Relaxed structures: In0.75Ga0.25As/In0.1875Al0.8125As0.8125Sb0.1875 on AlAs0.25Sb0.75(001)

Each layer is strained to the substrate's lattice, and an alloy is one quasirandom cell.

Bulk In0.1875Al0.8125As0.8125Sb0.1875, strained in its (001) plane (13 Al, 13 As, 3 In and 3 Sb atoms), relaxed in r2SCAN+rVV10:
32
Lattice="8.5419 0 0 0 8.5419 0 0 0 11.2211" pbc="T T T"
In 0.094 0.003 0.623
Al 4.176 8.527 0.596
In 0.024 4.269 0.727
Al 4.244 4.291 0.701
As 2.266 8.528 2.143
Sb 6.299 8.535 2.134
As 2.254 4.289 2.162
As 6.289 4.297 2.153
Al 2.283 2.148 3.433
Al 6.25 2.238 3.534
Al 2.195 6.397 3.505
Al 6.362 6.327 3.602
Sb 0.027 2.077 4.822
As 0.039 6.456 4.814
As 4.229 2.169 4.969
As 4.241 6.375 4.955
Al 4.242 4.282 6.349
Al 0.114 8.431 6.304
Al 4.175 8.532 6.25
In 0.019 4.352 6.412
As 2.167 8.52 7.729
Sb 6.391 8.524 7.716
As 2.258 4.282 7.806
As 6.28 4.284 7.796
Al 2.175 2.144 9.077
Al 2.188 6.391 9.099
Al 6.358 2.218 9.169
Al 6.344 6.321 9.192
As 0.026 2.174 10.346
As 0.025 6.369 10.351
As 4.233 2.158 10.535
As 4.232 6.385 10.535

A superlattice of the two layers (19 Al, 43 As, 5 Ga, 24 In and 5 Sb atoms), relaxed in r2SCAN:
96
Lattice="8.5419 0 0 0 8.5419 0 0 0 34.5773" pbc="T T T"
In 4.278 8.523 0.646
Ga 4.248 4.292 0.693
In 0.005 8.436 0.727
In 0.042 4.357 0.784
As 6.282 4.296 2.116
As 2.279 4.309 2.188
As 2.175 8.505 2.21
As 6.379 8.515 2.198
In 2.203 2.14 3.677
In 6.346 2.155 3.656
In 6.323 6.385 3.718
In 2.231 6.403 3.783
As 8.539 2.144 5.087
As 8.522 6.403 5.15
As 4.28 2.132 5.302
As 4.309 6.411 5.405
In 8.513 0.028 6.639
In 8.517 4.248 6.63
Ga 4.292 0.036 6.683
Ga 4.291 4.237 6.672
As 2.232 0.007 8.036
As 2.223 4.266 8.008
As 6.301 0.108 8.127
As 6.314 4.174 8.098
In 2.178 2.153 9.547
Ga 6.342 2.158 9.539
In 2.192 6.392 9.54
In 6.353 6.399 9.535
As 8.429 2.133 10.887
As 4.366 2.228 11.036
As 8.539 6.419 10.982
As 4.278 6.318 11.127
In 4.288 0.026 12.504
In 8.514 0.034 12.483
In 8.502 4.247 12.454
Ga 4.306 4.252 12.474
As 2.236 4.24 13.826
As 6.299 4.264 13.934
As 2.133 0.029 13.988
As 6.398 0.011 14.038
In 2.173 6.347 15.401
In 2.188 2.196 15.47
In 6.342 2.164 15.527
In 6.357 6.382 15.499
As 0.016 2.183 16.932
As 0.026 6.364 16.911
As 4.239 2.17 17.131
As 4.228 6.379 17.056
Al 4.163 8.515 18.336
In 0.104 0 18.38
Al 4.258 4.308 18.457
In 8.54 4.277 18.499
As 2.254 4.298 19.896
As 6.279 4.307 19.921
As 2.271 8.524 19.895
Sb 6.292 8.527 19.866
Al 2.287 2.154 21.162
Al 2.196 6.395 21.247
Al 6.243 2.232 21.266
Al 6.359 6.335 21.351
Sb 0.026 2.075 22.538
As 0.039 6.456 22.544
As 4.228 2.17 22.699
As 4.239 6.374 22.691
Al 0.116 8.433 24.019
Al 4.174 8.533 23.968
In 0.02 4.347 24.13
Al 4.243 4.281 24.074
As 2.168 8.52 25.432
Sb 6.393 8.525 25.42
As 2.257 4.28 25.523
As 6.282 4.282 25.512
Al 2.177 2.134 26.776
Al 2.189 6.399 26.797
Al 6.36 2.212 26.87
Al 6.347 6.325 26.894
As 0.03 2.156 28.033
As 0.029 6.381 28.042
As 4.232 2.144 28.223
As 4.231 6.392 28.225
Al 4.181 8.525 29.52
In 0.093 0.003 29.553
In 0.042 4.264 29.604
Al 4.238 4.285 29.582
As 2.258 4.279 31.046
As 6.298 4.289 30.984
As 2.272 8.524 31.066
Sb 6.298 8.532 31.068
Al 2.291 2.153 32.337
Al 6.262 2.277 32.407
Al 2.195 6.377 32.399
Al 6.376 6.274 32.464
Sb 0.024 2.151 33.702
As 0.028 6.368 33.671
As 4.255 2.254 33.834
As 4.266 6.286 33.797
